Relaxed structures from a DFT study of GaEt3 adsorbed on bare amorphous InGaZnO4

They can include metastable forms and reference structures, such as a clean host or a free molecule. Learned potentials proposed many of the starting structures, and made any amorphous part.

A slab (C6Ga13H21In12O51Zn12), relaxed in r2SCAN+rVV10 with the first 49 atoms held:
115
Lattice="10.829 0 0 0.3179 10.7511 0 0 0 32" pbc="T T F"
H 6.159 1.301 5.038
H 9.985 6.903 5
O 6.706 1.677 5.732
H 1.831 8.44 5.737
O 10.09 6.826 5.95
H 6.772 5.285 6.134
O 8.868 9.608 6.05
O 2.513 8.651 6.381
H 3.297 10.146 6.561
Zn 3.717 7.121 6.902
Zn 6.086 3.032 7.03
O 6.423 4.947 6.963
O 2.601 5.678 7.016
In 7.698 0.346 7.124
Zn 0.766 6.134 7.088
Ga 9.493 8.29 7.071
O 3.888 10.652 7.162
O 5.386 7.717 7.442
O 4.489 2.702 8.114
O 0.259 7.92 8.051
O 1.716 3.176 8.243
Zn 1.709 9.127 8.236
Ga 4.83 9.322 8.173
O 7.258 2.042 8.269
In 2.622 1.39 8.402
H 9.552 5.044 8.396
O 10.501 5.272 8.447
O 8.415 7.617 8.45
O 6.345 10.305 8.376
In 3.377 4.463 8.578
In 6.727 6.307 8.645
O 9.246 10.389 8.787
O 0.994 0.127 8.881
O 3.435 8.629 9.243
In 5.629 1.426 9.6
O 8.09 4.944 9.619
O 4.987 5.459 9.582
Ga 10.218 0.599 9.681
O 9.913 2.411 9.734
Zn 8.079 2.971 9.749
In 10.23 7.105 9.838
In 7.68 9.351 9.783
In 0.573 3.853 9.89
O 3.678 0.929 10.12
O 2.184 5.177 10.183
Zn 4.381 7.154 10.381
O 6.287 7.765 10.385
O 6.467 2.804 10.964
Zn 2.419 8.977 10.968
O 6.561 0.067 11.002
O 0.619 8.4 11.008
O 10.432 5.521 11.186
O 8.844 8.29 11.163
Zn 5.702 4.562 11.283
O 1.509 2.434 11.375
Ga 8.696 5.007 11.418
O 10.011 0.269 11.543
Ga 2.933 1.265 11.804
O 3.25 7.329 11.933
Ga 7.131 7.526 12.114
Ga 10.214 9.22 12.111
In 2.369 5.415 12.226
O 7.156 5.674 12.163
O 8.996 3.404 12.27
O 2.924 10.231 12.303
In 10.666 2.07 12.604
O 4.265 4.587 12.588
In 6.426 1.201 12.659
O 4.368 1.696 12.885
O 5.824 8.42 13.243
Zn 3.937 8.542 13.312
O 8.384 7.864 13.526
O 1.186 4.626 13.731
Ga 4.703 3.306 13.833
O 6.543 2.903 13.941
O 10.715 9.6 13.895
Zn 1.812 10.368 13.918
O 1.394 1.48 13.961
Ga 8.282 3.412 14.017
O 7.553 10.665 14.183
O 9.43 2.006 14.376
Zn 9.091 0.172 14.52
Ga 7.085 8.929 14.509
O 2.613 8.781 14.742
O 8.859 4.971 14.795
H 4.898 10.744 15.007
Ga 10.773 5.06 15.103
Ga 8.628 6.829 15.058
In 1.946 3.06 15.185
O 3.892 3.371 15.41
O 10.464 6.845 15.395
Zn 0.657 8.422 15.43
H 2.746 6.112 15.864
O 7.468 7.908 15.975
C 4.703 0.213 16.076
H 5.16 1.203 16.129
O 0.476 3.846 16.301
H 10.463 0.59 16.424
H 2.648 0.857 16.367
H 5.732 10.245 16.503
Ga 2.965 9.077 16.622
H 9.453 10.109 16.551
C 3.36 0.142 16.802
C 2.722 6.181 16.958
C 10.372 10.514 17.019
H 4.572 7.286 17.217
C 0.563 9.384 17.242
H 3.139 5.243 17.331
H 1.675 6.218 17.269
C 3.505 7.394 17.45
H 10.934 8.575 17.819
H 3.468 0.419 17.853
H 1.325 9.79 17.922
H 9.702 0.214 17.951
H 3.442 7.488 18.538

A slab (C6Ga13H21In12O51Zn12), relaxed in r2SCAN+rVV10 with the first 49 atoms held:
115
Lattice="10.829 0 0 0.3179 10.7511 0 0 0 32" pbc="T T F"
H 6.159 1.301 5.038
H 9.985 6.903 5
O 6.706 1.677 5.732
H 1.831 8.44 5.737
O 10.09 6.826 5.95
H 6.772 5.285 6.134
O 8.868 9.608 6.05
O 2.513 8.651 6.381
H 3.297 10.146 6.561
Zn 3.717 7.121 6.902
Zn 6.086 3.032 7.03
O 6.423 4.947 6.963
O 2.601 5.678 7.016
In 7.698 0.346 7.124
Zn 0.766 6.134 7.088
Ga 9.493 8.29 7.071
O 3.888 10.652 7.162
O 5.386 7.717 7.442
O 4.489 2.702 8.114
O 0.259 7.92 8.051
O 1.716 3.176 8.243
Zn 1.709 9.127 8.236
Ga 4.83 9.322 8.173
O 7.258 2.042 8.269
In 2.622 1.39 8.402
H 9.552 5.044 8.396
O 10.501 5.272 8.447
O 8.415 7.617 8.45
O 6.345 10.305 8.376
In 3.377 4.463 8.578
In 6.727 6.307 8.645
O 9.246 10.389 8.787
O 0.994 0.127 8.881
O 3.435 8.629 9.243
In 5.629 1.426 9.6
O 8.09 4.944 9.619
O 4.987 5.459 9.582
Ga 10.218 0.599 9.681
O 9.913 2.411 9.734
Zn 8.079 2.971 9.749
In 10.23 7.105 9.838
In 7.68 9.351 9.783
In 0.573 3.853 9.89
O 3.678 0.929 10.12
O 2.184 5.177 10.183
Zn 4.381 7.154 10.381
O 6.287 7.765 10.385
O 6.467 2.804 10.964
Zn 2.419 8.977 10.968
O 6.558 0.066 11.002
O 0.617 8.405 11.006
O 10.432 5.52 11.186
O 8.845 8.291 11.161
Zn 5.698 4.561 11.29
O 1.513 2.434 11.388
Ga 8.697 5.005 11.417
O 10.009 0.276 11.541
Ga 2.938 1.261 11.805
O 3.249 7.324 11.928
Ga 7.131 7.524 12.111
Ga 10.213 9.228 12.108
In 2.37 5.411 12.228
O 7.156 5.672 12.164
O 8.997 3.402 12.268
O 2.918 10.232 12.306
In 10.671 2.067 12.615
O 4.264 4.578 12.602
In 6.428 1.205 12.656
O 4.369 1.688 12.896
O 5.823 8.415 13.242
Zn 3.935 8.544 13.3
O 8.383 7.865 13.52
O 1.191 4.616 13.733
Ga 4.703 3.296 13.848
O 6.546 2.905 13.941
O 10.702 9.623 13.888
Zn 1.82 10.366 13.939
O 1.39 1.475 13.993
Ga 8.284 3.419 14.015
O 7.552 10.669 14.178
O 9.438 2.023 14.387
Zn 9.084 0.19 14.534
Ga 7.088 8.932 14.502
O 2.6 8.762 14.72
O 8.869 4.97 14.802
Ga 8.635 6.829 15.05
Ga 10.785 5.072 15.107
H 4.893 10.604 15.084
In 1.95 3.064 15.197
O 3.902 3.341 15.434
O 10.472 6.855 15.366
Zn 0.587 8.478 15.452
O 7.476 7.908 15.966
C 4.753 -0.001 16.157
H 5.16 1.009 16.254
O 0.528 3.906 16.334
H 10.415 0.662 16.418
H 2.719 6.333 16.369
H 5.843 10.047 16.492
Ga 2.989 8.802 16.599
H 9.369 10.224 16.576
H 2.724 0.563 16.668
H 5.234 6.727 16.773
C 3.784 10.558 16.959
C 10.312 10.598 17.022
C 3.091 6.944 17.201
C 0.472 9.441 17.226
C 4.517 6.52 17.571
H 4.559 5.448 17.775
H 1.304 9.835 17.82
H 10.846 8.669 17.854
H 9.674 0.315 17.958
H 2.401 6.777 18.032
H 3.965 10.703 18.026
H 4.874 7.048 18.458

A slab (C6Ga13H21In12O51Zn12), relaxed in r2SCAN+rVV10 with the first 49 atoms held:
115
Lattice="10.829 0 0 0.3179 10.7511 0 0 0 32" pbc="T T F"
H 6.159 1.301 5.038
H 9.985 6.903 5
O 6.706 1.677 5.732
H 1.831 8.44 5.737
O 10.09 6.826 5.95
H 6.772 5.285 6.134
O 8.868 9.608 6.05
O 2.513 8.651 6.381
H 3.297 10.146 6.561
Zn 3.717 7.121 6.902
Zn 6.086 3.032 7.03
O 6.423 4.947 6.963
O 2.601 5.678 7.016
In 7.698 0.346 7.124
Zn 0.766 6.134 7.088
Ga 9.493 8.29 7.071
O 3.888 10.652 7.162
O 5.386 7.717 7.442
O 4.489 2.702 8.114
O 0.259 7.92 8.051
O 1.716 3.176 8.243
Zn 1.709 9.127 8.236
Ga 4.83 9.322 8.173
O 7.258 2.042 8.269
In 2.622 1.39 8.402
H 9.552 5.044 8.396
O 10.501 5.272 8.447
O 8.415 7.617 8.45
O 6.345 10.305 8.376
In 3.377 4.463 8.578
In 6.727 6.307 8.645
O 9.246 10.389 8.787
O 0.994 0.127 8.881
O 3.435 8.629 9.243
In 5.629 1.426 9.6
O 8.09 4.944 9.619
O 4.987 5.459 9.582
Ga 10.218 0.599 9.681
O 9.913 2.411 9.734
Zn 8.079 2.971 9.749
In 10.23 7.105 9.838
In 7.68 9.351 9.783
In 0.573 3.853 9.89
O 3.678 0.929 10.12
O 2.184 5.177 10.183
Zn 4.381 7.154 10.381
O 6.287 7.765 10.385
O 6.467 2.804 10.964
Zn 2.419 8.977 10.968
O 6.557 0.068 10.989
O 0.602 8.431 10.975
O 10.43 5.527 11.192
O 8.823 8.299 11.206
Zn 5.69 4.553 11.29
O 1.511 2.468 11.432
Ga 8.698 4.988 11.421
O 9.989 0.303 11.524
Ga 2.937 1.265 11.802
O 3.23 7.308 11.915
Ga 7.119 7.502 12.107
Ga 10.213 9.277 12.08
In 2.373 5.381 12.229
O 7.153 5.653 12.16
O 9.029 3.412 12.31
O 2.88 10.256 12.294
In 10.668 2.02 12.648
O 4.264 4.559 12.608
In 6.44 1.189 12.655
O 4.378 1.674 12.892
O 5.783 8.371 13.228
Zn 3.893 8.488 13.342
O 8.316 7.792 13.583
O 1.222 4.717 13.826
O 6.554 2.89 13.945
Ga 4.709 3.272 13.853
O 10.704 9.595 13.852
O 1.394 1.497 14.036
Ga 8.295 3.376 14.042
Zn 1.906 10.407 14.023
O 7.571 10.622 14.117
O 9.422 1.959 14.397
Ga 7.025 8.93 14.47
Zn 9.094 0.127 14.735
O 2.531 8.723 14.672
Zn 0.826 8.055 14.773
O 8.862 4.941 14.86
Ga 8.608 6.784 15.085
In 1.967 3.082 15.24
Ga 10.764 5.04 15.182
O 3.921 3.318 15.443
O 10.453 6.858 15.462
H 5.469 0.01 15.899
H 5.031 9.13 15.942
O 7.412 7.886 15.979
H 9.522 9.487 16.2
O 0.519 3.87 16.384
C 5.207 10.059 16.509
H 8.15 0.219 16.571
H 4.212 10.508 16.614
C 9.107 10.164 16.973
H 10.539 0.681 17.447
H 7.877 5.768 17.715
H 9.571 6.296 17.714
Ga 7.661 8.879 17.718
C 5.882 9.766 17.849
C 10.191 10.696 17.907
C 8.681 6.175 18.338
H 10.802 9.875 18.287
H 5.997 10.702 18.406
H 5.23 9.13 18.456
H 9.42 0.432 18.772
C 8.276 7.497 18.995
H 8.928 5.4 19.07
H 9.108 7.886 19.588
H 7.458 7.323 19.701

A slab (C6Ga13H21In12O51Zn12), relaxed in r2SCAN+rVV10 with the first 49 atoms held:
115
Lattice="10.829 0 0 0.3179 10.7511 0 0 0 32" pbc="T T F"
H 6.159 1.301 5.038
H 9.985 6.903 5
O 6.706 1.677 5.732
H 1.831 8.44 5.737
O 10.09 6.826 5.95
H 6.772 5.285 6.134
O 8.868 9.608 6.05
O 2.513 8.651 6.381
H 3.297 10.146 6.561
Zn 3.717 7.121 6.902
Zn 6.086 3.032 7.03
O 6.423 4.947 6.963
O 2.601 5.678 7.016
In 7.698 0.346 7.124
Zn 0.766 6.134 7.088
Ga 9.493 8.29 7.071
O 3.888 10.652 7.162
O 5.386 7.717 7.442
O 4.489 2.702 8.114
O 0.259 7.92 8.051
O 1.716 3.176 8.243
Zn 1.709 9.127 8.236
Ga 4.83 9.322 8.173
O 7.258 2.042 8.269
In 2.622 1.39 8.402
H 9.552 5.044 8.396
O 10.501 5.272 8.447
O 8.415 7.617 8.45
O 6.345 10.305 8.376
In 3.377 4.463 8.578
In 6.727 6.307 8.645
O 9.246 10.389 8.787
O 0.994 0.127 8.881
O 3.435 8.629 9.243
In 5.629 1.426 9.6
O 8.09 4.944 9.619
O 4.987 5.459 9.582
Ga 10.218 0.599 9.681
O 9.913 2.411 9.734
Zn 8.079 2.971 9.749
In 10.23 7.105 9.838
In 7.68 9.351 9.783
In 0.573 3.853 9.89
O 3.678 0.929 10.12
O 2.184 5.177 10.183
Zn 4.381 7.154 10.381
O 6.287 7.765 10.385
O 6.467 2.804 10.964
Zn 2.419 8.977 10.968
O 0.604 8.441 10.939
O 6.561 0.068 11
O 10.432 5.532 11.196
O 8.819 8.295 11.21
Zn 5.686 4.55 11.296
O 1.5 2.455 11.437
Ga 8.701 4.986 11.417
O 9.976 0.295 11.51
Ga 2.941 1.264 11.81
O 3.244 7.314 11.925
Ga 7.123 7.494 12.089
Ga 10.227 9.271 12.077
In 2.373 5.392 12.23
O 7.157 5.652 12.165
O 9.031 3.419 12.311
O 2.902 10.245 12.299
O 4.259 4.56 12.617
In 6.483 1.214 12.659
In 10.645 1.98 12.654
O 4.398 1.672 12.886
O 5.817 8.393 13.23
Zn 3.904 8.514 13.345
O 8.344 7.784 13.575
O 1.237 4.741 13.848
O 10.747 9.559 13.814
O 6.557 2.925 13.949
Ga 4.708 3.265 13.855
O 1.406 1.488 14.018
Ga 8.308 3.382 14.046
Zn 1.863 10.382 13.998
O 7.625 10.698 14.172
O 9.402 1.95 14.385
Ga 7.118 8.997 14.383
O 2.563 8.728 14.707
Zn 0.824 8.092 14.802
O 8.871 4.949 14.893
Zn 9.117 0.162 15.061
Ga 8.659 6.796 15.062
In 1.959 3.067 15.216
Ga 10.786 5.045 15.205
O 3.918 3.282 15.45
O 10.469 6.862 15.52
H 5.18 9.764 15.611
O 7.449 7.951 15.957
H 4.309 0.521 16.305
O 0.538 3.867 16.403
C 5.066 10.303 16.563
H 11.072 9.981 16.739
H 6.718 0.421 16.752
C 10.019 10.286 16.85
H 4.334 9.729 17.132
H 9.554 9.344 17.203
C 6.387 10.495 17.316
H 10.142 1.522 17.611
Ga 7.411 8.851 17.607
C 9.617 0.618 17.931
H 8.143 5.836 17.869
H 9.69 6.689 17.926
H 8.584 0.916 18.129
H 5.883 0.223 18.279
C 8.797 6.44 18.504
H 10.051 0.298 18.884
C 8.089 7.692 19.02
H 9.119 5.794 19.324
H 7.229 7.426 19.645
H 8.75 8.285 19.657

A slab (C6Ga13H21In12O51Zn12), relaxed in r2SCAN+rVV10 with the first 49 atoms held:
115
Lattice="10.829 0 0 0.3179 10.7511 0 0 0 32" pbc="T T F"
H 6.159 1.301 5.038
H 9.985 6.903 5
O 6.706 1.677 5.732
H 1.831 8.44 5.737
O 10.09 6.826 5.95
H 6.772 5.285 6.134
O 8.868 9.608 6.05
O 2.513 8.651 6.381
H 3.297 10.146 6.561
Zn 3.717 7.121 6.902
Zn 6.086 3.032 7.03
O 6.423 4.947 6.963
O 2.601 5.678 7.016
In 7.698 0.346 7.124
Zn 0.766 6.134 7.088
Ga 9.493 8.29 7.071
O 3.888 10.652 7.162
O 5.386 7.717 7.442
O 4.489 2.702 8.114
O 0.259 7.92 8.051
O 1.716 3.176 8.243
Zn 1.709 9.127 8.236
Ga 4.83 9.322 8.173
O 7.258 2.042 8.269
In 2.622 1.39 8.402
H 9.552 5.044 8.396
O 10.501 5.272 8.447
O 8.415 7.617 8.45
O 6.345 10.305 8.376
In 3.377 4.463 8.578
In 6.727 6.307 8.645
O 9.246 10.389 8.787
O 0.994 0.127 8.881
O 3.435 8.629 9.243
In 5.629 1.426 9.6
O 8.09 4.944 9.619
O 4.987 5.459 9.582
Ga 10.218 0.599 9.681
O 9.913 2.411 9.734
Zn 8.079 2.971 9.749
In 10.23 7.105 9.838
In 7.68 9.351 9.783
In 0.573 3.853 9.89
O 3.678 0.929 10.12
O 2.184 5.177 10.183
Zn 4.381 7.154 10.381
O 6.287 7.765 10.385
O 6.467 2.804 10.964
Zn 2.419 8.977 10.968
O 6.58 0.079 11.009
O 0.619 8.396 10.968
O 1.504 2.418 11.247
O 10.402 5.475 11.176
O 8.823 8.257 11.173
Zn 5.658 4.54 11.31
Ga 8.671 4.966 11.44
O 9.926 0.252 11.516
Ga 2.911 1.276 11.825
O 3.292 7.394 11.916
Ga 10.195 9.196 12.05
Ga 7.121 7.505 12.135
In 2.392 5.518 12.22
O 7.133 5.645 12.167
O 2.854 10.256 12.328
In 10.638 2.031 12.436
O 9.017 3.369 12.377
O 4.206 4.535 12.604
In 6.405 1.198 12.678
O 4.357 1.692 12.924
O 5.821 8.443 13.217
Zn 3.936 8.62 13.323
O 8.358 7.802 13.581
O 1.383 1.638 13.731
O 1.169 5.849 13.833
O 10.71 9.479 13.803
Ga 4.619 3.284 13.917
O 6.57 2.885 13.966
Zn 1.732 10.428 13.996
Ga 8.316 3.371 14.131
O 7.563 10.633 14.201
Zn 9.11 0.033 14.441
Ga 7.036 8.894 14.545
O 9.518 1.923 14.569
Zn 0.896 7.751 14.563
O 2.554 8.7 14.686
O 8.948 4.946 14.844
Ga 10.867 5.18 15.168
Ga 8.625 6.83 15.166
H 4.313 0.039 15.252
In 0.69 2.023 15.663
C 3.967 3.495 15.742
H 3.079 4.132 15.734
O 10.407 6.913 15.698
O 1.08 0.096 16.043
O 7.355 7.839 16
H 5.148 9.246 15.976
H 3.643 2.499 16.073
C 4.631 10.202 16.182
O 0.618 3.897 16.25
H 5.372 5.041 16.374
H 2.591 6.529 16.455
Ga 2.772 9.562 16.487
H 5.901 3.399 16.741
C 5.028 4.053 16.692
H 6.056 0.499 16.984
C 5.054 0.187 17.295
C 2.692 6.851 17.498
H 4.519 1.087 17.61
H 0.975 8.179 17.598
H 4.635 4.16 17.707
H 3.764 6.855 17.713
C 2.059 8.225 17.737
H 2.233 6.073 18.116
H 5.485 10.303 18.175
H 2.226 8.549 18.768

A slab (Ga12H6In12O51Zn12), relaxed in r2SCAN+rVV10 with the first 49 atoms held:
93
Lattice="10.829 0 0 0.3179 10.7511 0 0 0 28" pbc="T T F"
H 6.159 1.301 5.038
H 9.985 6.903 5
O 6.706 1.677 5.732
H 1.831 8.44 5.737
O 10.09 6.826 5.95
H 6.772 5.285 6.134
O 8.868 9.608 6.05
O 2.513 8.651 6.381
H 3.297 10.146 6.561
Zn 3.717 7.121 6.902
Zn 6.086 3.032 7.03
O 6.423 4.947 6.963
O 2.601 5.678 7.016
In 7.698 0.346 7.124
Zn 0.766 6.134 7.088
Ga 9.493 8.29 7.071
O 3.888 10.652 7.162
O 5.386 7.717 7.442
O 4.489 2.702 8.114
O 0.259 7.92 8.051
O 1.716 3.176 8.243
Zn 1.709 9.127 8.236
Ga 4.83 9.322 8.173
O 7.258 2.042 8.269
In 2.622 1.39 8.402
H 9.552 5.044 8.396
O 10.501 5.272 8.447
O 8.415 7.617 8.45
O 6.345 10.305 8.376
In 3.377 4.463 8.578
In 6.727 6.307 8.645
O 9.246 10.389 8.787
O 0.994 0.127 8.881
O 3.435 8.629 9.243
In 5.629 1.426 9.6
O 8.09 4.944 9.619
O 4.987 5.459 9.582
Ga 10.218 0.599 9.681
O 9.913 2.411 9.734
Zn 8.079 2.971 9.749
In 10.23 7.105 9.838
In 7.68 9.351 9.783
In 0.573 3.853 9.89
O 3.678 0.929 10.12
O 2.184 5.177 10.183
Zn 4.381 7.154 10.381
O 6.287 7.765 10.385
O 6.467 2.804 10.964
Zn 2.419 8.977 10.968
O 0.641 8.405 10.855
O 6.643 0.078 11.046
Zn 5.884 4.735 11.076
O 10.442 5.506 11.16
O 8.824 8.28 11.224
O 1.565 2.431 11.367
O 10.004 0.2 11.491
Ga 8.76 4.942 11.461
Ga 2.881 1.127 11.885
O 3.38 7.286 11.954
Ga 10.298 9.17 12.046
Ga 7.226 7.523 12.132
In 2.556 5.356 12.216
O 7.207 5.65 12.15
O 9.112 3.315 12.26
O 2.92 10.119 12.341
O 4.423 4.366 12.401
In 10.734 1.869 12.532
Ga 5.405 2.892 12.713
O 4.496 1.326 12.843
In 6.318 0.21 13.048
Zn 3.963 8.565 13.346
O 5.976 8.719 13.269
O 8.355 7.535 13.653
O 1.502 1.334 13.835
O 6.735 2.384 13.849
O 1.297 5.63 13.775
O 10.773 9.186 13.769
Ga 8.397 3.117 13.981
Zn 1.753 10.181 14.314
O 9.578 1.752 14.383
Zn 1.028 7.559 14.547
O 2.644 8.536 14.694
O 7.792 10.278 14.653
O 9.059 4.642 14.797
Ga 7.198 8.542 14.775
Zn 9.71 10.474 14.94
Ga 0.193 4.951 15.108
Ga 8.721 6.463 15.174
O 10.506 6.654 15.632
In 0.543 1.841 15.695
O 0.483 10.664 15.994
O 7.395 7.332 16.087
O 0.842 3.708 16.189
